Relaxed structures: P4/nmm SmSF(001) on P2/c Lu2WO6(100)

4 cells of SmSF(001) on 1 of Lu2WO6(100), with [110] along [010]; the film is strained by +1.6% and −4.7% in the plane and +1.9% along its normal. The learned potential PET-MAD placed the film on the substrate, for up to three pairs of terminations. DFT then relaxed up to 6 Å on each side of the interface, with the rest of the substrate held and the rest of the film rigid, and the same atoms of each slab alone.

The interface (24 F, 24 Lu, 72 O, 24 S, 24 Sm and 12 W atoms), relaxed in r2SCAN+rVV10:
180
Lattice="5.2086 0 0 0 11.1055 0 0 0 56" pbc="T T F"
O 4.827 1.663 6.891
O 0.632 6.899 6.858
Lu 1.063 3.224 7.474
O 3.104 10.812 7.684
O 2.074 5.017 7.908
W 4.008 1.035 8.392
W 1.251 6.793 8.448
O 2.671 2.423 8.453
O 2.709 7.952 8.537
O 5.172 2.927 9.161
O 0.294 8.325 9.189
Lu 1.792 9.831 9.217
O 0.232 0.312 9.295
Lu 3.547 4.454 9.401
O 5.096 5.864 9.437
O 2.907 0.546 10.172
O 2.461 6.074 10.308
Lu 4.005 7.578 10.588
Lu 1.265 1.981 10.724
O 2.772 3.5 11.137
O 2.453 9.113 11.116
O 5.092 9.329 11.744
O 0.137 3.743 11.769
Lu 1.642 5.328 12.128
Lu 3.568 10.828 12.137
O 5.039 1.336 12.188
O 0.17 6.928 12.201
W 3.932 3.013 12.714
W 1.277 8.565 12.714
O 2.504 1.693 12.787
O 2.705 7.246 12.787
O 3.386 4.669 13.362
O 1.823 10.222 13.362
O 0.727 5.125 14.197
O 4.481 10.677 14.197
Lu 0.957 1.065 14.305
Lu 4.252 6.618 14.305
O 4.481 2.559 14.412
O 0.727 8.112 14.412
O 1.823 3.015 15.248
O 3.386 8.568 15.248
O 2.504 0.438 15.823
O 2.705 5.991 15.823
W 1.277 4.671 15.896
W 3.932 10.224 15.896
O 5.023 0.779 16.391
Lu 3.568 2.396 16.449
O 0.185 6.331 16.391
Lu 1.641 7.948 16.449
O 5.043 3.934 16.837
O 0.165 9.486 16.837
O 2.411 4.149 17.476
O 2.797 9.702 17.476
Lu 1.242 0.105 17.906
Lu 3.966 5.658 17.906
O 2.797 1.613 18.337
O 2.411 7.166 18.337
O 0.165 1.829 18.975
O 5.043 7.382 18.975
Lu 1.641 3.367 19.363
O 0.185 4.984 19.422
Lu 3.568 8.92 19.363
O 5.023 10.537 19.422
W 3.932 1.091 19.916
W 1.277 6.644 19.916
O 2.705 5.325 19.989
O 2.504 10.878 19.989
O 3.386 2.748 20.564
O 1.823 8.301 20.564
O 0.727 3.204 21.4
O 4.481 8.757 21.4
Lu 4.252 4.697 21.508
Lu 0.957 10.25 21.508
O 4.481 0.638 21.615
O 0.727 6.191 21.615
O 1.823 1.094 22.451
O 3.386 6.647 22.451
O 2.693 4.086 23.036
O 2.515 9.612 23.02
W 1.276 2.742 23.083
W 3.933 8.301 23.091
O 0.16 4.43 23.601
O 5.05 9.96 23.582
Lu 3.577 0.438 23.672
Lu 1.637 6.035 23.651
O 5.06 2.021 24.029
O 0.146 7.552 24.03
O 2.449 2.235 24.651
O 2.753 7.748 24.676
Lu 3.936 3.777 25.073
Lu 1.22 9.295 25.162
O 2.774 10.789 25.505
O 2.3 5.245 25.592
O 0.125 11.013 26.268
Lu 1.661 1.335 26.395
O 4.969 5.463 26.399
O 4.894 8.565 26.483
O 0.063 2.894 26.611
Lu 3.432 7.027 26.553
O 2.513 3.316 27.196
O 2.537 8.921 27.237
W 1.203 4.712 27.292
W 3.974 10.098 27.257
O 3.17 0.731 27.856
O 2.11 6.043 28.057
Lu 4.103 2.598 28.331
O 0.325 4.201 28.843
O 4.761 9.893 28.82
S 5.151 6.875 30.316
S 0.039 1.353 30.401
S 2.763 3.884 30.408
S 2.475 9.622 30.481
Sm 5.114 9.603 31.143
Sm 0.103 4.145 31.301
Sm 2.583 6.912 31.322
Sm 2.61 1.242 31.519
F 1.325 2.702 32.925
F 1.354 5.463 32.856
F 3.929 5.46 32.88
F 1.276 8.187 32.928
F 3.889 8.215 32.898
F 1.265 11.038 32.948
F 3.934 10.991 32.913
F 3.949 2.654 32.958
Sm 0.007 1.284 34.525
Sm 2.627 4.073 34.491
Sm 0.001 6.852 34.474
Sm 2.598 9.598 34.456
S 2.61 1.287 35.384
S 0.006 4.064 35.384
S 2.61 6.84 35.384
S 0.006 9.616 35.384
S 0.005 1.285 37.424
S 2.61 4.062 37.424
S 0.005 6.838 37.424
S 2.61 9.614 37.424
Sm 2.61 1.285 38.322
Sm 0.005 4.061 38.322
Sm 2.61 6.838 38.322
Sm 0.005 9.614 38.322
F 1.307 2.673 39.897
F 3.911 2.673 39.896
F 1.307 5.45 39.896
F 3.912 5.449 39.897
F 1.307 8.226 39.897
F 3.911 8.226 39.896
F 1.307 11.002 39.896
F 3.912 11.002 39.897
Sm 0.005 1.287 41.471
Sm 2.61 4.063 41.471
Sm 0.005 6.84 41.471
Sm 2.61 9.616 41.471
S 2.61 1.287 42.369
S 0.006 4.064 42.369
S 2.61 6.84 42.369
S 0.006 9.616 42.369
S 0.005 1.285 44.409
S 2.61 4.062 44.409
S 0.005 6.838 44.409
S 2.61 9.614 44.409
Sm 2.609 1.284 45.245
Sm 0.005 4.061 45.245
Sm 2.609 6.837 45.245
Sm 0.005 9.613 45.245
F 1.311 2.672 46.785
F 3.918 2.677 46.784
F 3.915 5.449 46.785
F 1.314 5.454 46.784
F 1.311 8.225 46.785
F 3.918 8.23 46.784
F 1.314 11.007 46.784
F 3.915 11.002 46.785
Sm 0.012 1.287 48.307
Sm 2.616 4.063 48.307
Sm 0.012 6.84 48.307
Sm 2.616 9.616 48.307
S 2.617 1.289 49.27
S 0.013 4.065 49.27
S 2.617 6.842 49.27
S 0.013 9.618 49.27

The strained slab of P4/nmm SmSF(001) alone (24 F, 24 S and 24 Sm atoms), relaxed in r2SCAN+rVV10:
72
Lattice="5.2086 0 0 0 11.1055 0 0 0 32" pbc="T T F"
S 0.032 1.28 6.469
S 2.636 4.057 6.469
S 0.032 6.833 6.469
S 2.636 9.61 6.469
Sm 2.636 1.281 7.462
Sm 0.032 4.057 7.462
Sm 2.636 6.833 7.462
Sm 0.032 9.61 7.462
F 1.334 2.669 9.03
F 3.938 2.669 9.03
F 1.334 5.445 9.03
F 3.938 5.445 9.03
F 1.334 8.222 9.03
F 3.938 8.222 9.03
F 1.334 10.998 9.03
F 3.938 10.998 9.03
Sm 0.032 1.281 10.6
Sm 2.636 4.057 10.6
Sm 0.032 6.834 10.6
Sm 2.636 9.61 10.6
S 2.636 1.281 11.492
S 0.032 4.058 11.492
S 2.636 6.834 11.492
S 0.032 9.611 11.492
S 0.031 1.28 13.532
S 2.635 4.056 13.532
S 0.031 6.832 13.532
S 2.635 9.609 13.532
Sm 2.635 1.279 14.431
Sm 0.031 4.056 14.431
Sm 2.635 6.832 14.431
Sm 0.031 9.608 14.431
F 1.333 2.667 16.006
F 3.937 2.668 16.005
F 1.333 5.444 16.005
F 3.937 5.444 16.006
F 1.333 8.22 16.006
F 3.937 8.22 16.005
F 1.333 10.997 16.005
F 3.937 10.996 16.006
Sm 0.031 1.281 17.58
Sm 2.635 4.057 17.58
Sm 0.031 6.834 17.58
Sm 2.635 9.61 17.58
S 2.636 1.281 18.478
S 0.032 4.058 18.478
S 2.636 6.834 18.478
S 0.032 9.611 18.478
S 0.031 1.28 20.517
S 2.635 4.056 20.517
S 0.031 6.832 20.517
S 2.635 9.609 20.517
Sm 2.635 1.278 21.353
Sm 0.031 4.055 21.353
Sm 2.635 6.831 21.353
Sm 0.031 9.608 21.353
F 1.337 2.667 22.894
F 3.943 2.672 22.893
F 1.339 5.448 22.893
F 3.941 5.443 22.894
F 1.337 8.22 22.894
F 3.943 8.225 22.893
F 1.339 11.001 22.893
F 3.941 10.996 22.894
Sm 0.037 1.281 24.416
Sm 2.642 4.058 24.416
Sm 0.037 6.834 24.416
Sm 2.642 9.61 24.416
S 2.643 1.283 25.378
S 0.038 4.06 25.378
S 2.643 6.836 25.378
S 0.038 9.613 25.378

The interface (24 F, 24 Lu, 72 O, 24 S, 24 Sm and 12 W atoms), relaxed in r2SCAN+rVV10:
180
Lattice="5.2086 0 0 0 11.1055 0 0 0 56" pbc="T T F"
O 4.794 1.45 6.796
O 4.37 4.449 7.041
Lu 0.748 3.287 7.159
O 1.747 5.357 7.623
O 2.905 10.811 7.617
W 3.883 1.038 8.279
O 2.578 2.432 8.352
O 2.698 7.945 8.569
W 1.388 6.66 8.797
Lu 3.655 4.357 8.949
O 0.241 8.171 8.855
O 5.128 2.796 9.059
Lu 1.645 9.888 9.131
O 0.024 0.209 9.266
O 5.152 5.829 9.685
O 2.737 0.485 10.114
O 2.481 6.039 10.182
Lu 4.029 7.631 10.521
Lu 1.265 2.019 10.567
O 2.819 3.528 11.002
O 2.414 9.063 10.994
O 5.097 9.324 11.564
O 0.186 3.718 11.713
Lu 3.556 10.86 11.991
O 5.027 1.335 12.063
Lu 1.634 5.259 12.066
O 0.186 6.939 12.105
W 3.932 3.013 12.594
W 1.277 8.565 12.594
O 2.504 1.693 12.667
O 2.705 7.246 12.667
O 3.386 4.669 13.242
O 1.823 10.222 13.242
O 0.727 5.125 14.077
O 4.481 10.677 14.077
Lu 0.957 1.065 14.185
Lu 4.252 6.618 14.185
O 4.481 2.559 14.292
O 0.727 8.112 14.292
O 1.823 3.015 15.128
O 3.386 8.568 15.128
O 2.504 0.438 15.703
O 2.705 5.991 15.703
W 1.277 4.671 15.776
W 3.932 10.224 15.776
O 5.023 0.779 16.271
Lu 3.568 2.396 16.329
O 0.185 6.331 16.271
Lu 1.641 7.948 16.329
O 5.043 3.934 16.717
O 0.165 9.486 16.717
O 2.411 4.149 17.356
O 2.797 9.702 17.356
Lu 1.242 0.105 17.786
Lu 3.966 5.658 17.786
O 2.797 1.613 18.217
O 2.411 7.166 18.217
O 0.165 1.829 18.855
O 5.043 7.382 18.855
Lu 1.641 3.367 19.243
Lu 3.568 8.92 19.243
O 0.185 4.984 19.302
O 5.023 10.537 19.302
W 3.932 1.091 19.796
W 1.277 6.644 19.796
O 2.705 5.325 19.869
O 2.504 10.878 19.869
O 3.386 2.748 20.444
O 1.823 8.301 20.444
O 0.727 3.204 21.28
O 4.481 8.757 21.28
Lu 4.252 4.697 21.387
Lu 0.957 10.25 21.387
O 4.481 0.638 21.495
O 0.727 6.191 21.495
O 1.823 1.094 22.331
O 3.386 6.647 22.331
O 2.689 4.106 22.935
O 2.512 9.606 22.908
W 1.286 2.746 22.965
W 3.922 8.291 22.954
O 5.054 9.902 23.328
O 0.165 4.481 23.515
Lu 3.649 0.454 23.597
Lu 1.635 6.026 23.581
O 4.988 2.124 23.81
O 0.11 7.534 23.967
O 2.403 2.231 24.573
O 2.778 7.804 24.624
Lu 1.179 9.307 24.872
Lu 3.914 3.802 24.992
O 5.089 0.074 25.423
O 2.668 10.765 25.425
O 2.362 5.293 25.514
Lu 1.438 1.31 26.314
O 5.061 5.557 26.389
O 0.043 2.946 26.5
Lu 3.591 7.19 26.497
O 5.082 8.815 26.461
W 4.011 10.433 26.872
O 2.559 3.337 27.143
W 1.315 4.776 27.235
O 2.872 9.076 27.387
O 2.949 0.774 27.705
O 0.097 0.192 27.882
O 2.24 6.109 27.972
Lu 4.199 2.435 28.22
O 0.434 4.195 28.776
S 0.213 7.064 30.306
S 2.96 3.96 30.365
S 0.213 1.43 30.52
S 2.846 9.777 30.455
Sm 0.321 4.243 31.183
Sm 2.853 7.021 31.296
Sm 0.236 9.729 31.361
Sm 2.841 1.379 31.561
F 1.578 5.591 32.829
F 4.16 5.593 32.856
F 1.539 8.338 32.925
F 4.145 8.341 32.935
F 1.514 0.01 32.984
F 1.537 2.832 32.953
F 4.154 2.797 33
F 4.16 11.103 32.992
Sm 0.239 1.43 34.541
Sm 2.856 4.203 34.476
Sm 0.241 6.95 34.477
Sm 2.845 9.721 34.53
S 2.846 1.411 35.403
S 0.242 4.188 35.403
S 2.846 6.964 35.403
S 0.242 9.741 35.403
S 0.241 1.41 37.443
S 2.846 4.186 37.443
S 0.241 6.962 37.443
S 2.846 9.739 37.443
Sm 2.846 1.409 38.341
Sm 0.242 4.186 38.341
Sm 2.846 6.962 38.341
Sm 0.242 9.739 38.341
F 1.543 0.021 39.915
F 4.148 0.021 39.916
F 1.543 2.797 39.916
F 4.147 2.797 39.915
F 1.543 5.574 39.915
F 4.148 5.574 39.916
F 1.543 8.35 39.916
F 4.147 8.35 39.915
Sm 0.242 1.411 41.49
Sm 2.846 4.187 41.49
Sm 0.242 6.964 41.49
Sm 2.846 9.74 41.49
S 2.846 1.411 42.388
S 0.242 4.188 42.388
S 2.846 6.964 42.388
S 0.242 9.741 42.388
S 0.241 1.41 44.428
S 2.846 4.186 44.428
S 0.241 6.962 44.428
S 2.846 9.739 44.428
Sm 2.845 1.408 45.264
Sm 0.241 4.185 45.264
Sm 2.845 6.961 45.264
Sm 0.241 9.738 45.264
F 1.55 0.025 46.803
F 4.152 0.02 46.804
F 1.547 2.797 46.804
F 4.154 2.802 46.803
F 1.55 5.578 46.803
F 4.152 5.573 46.804
F 1.547 8.35 46.804
F 4.154 8.354 46.803
Sm 0.248 1.411 48.326
Sm 2.852 4.188 48.326
Sm 0.248 6.964 48.326
Sm 2.852 9.74 48.326
S 2.853 1.413 49.289
S 0.249 4.19 49.289
S 2.853 6.966 49.289
S 0.249 9.742 49.289
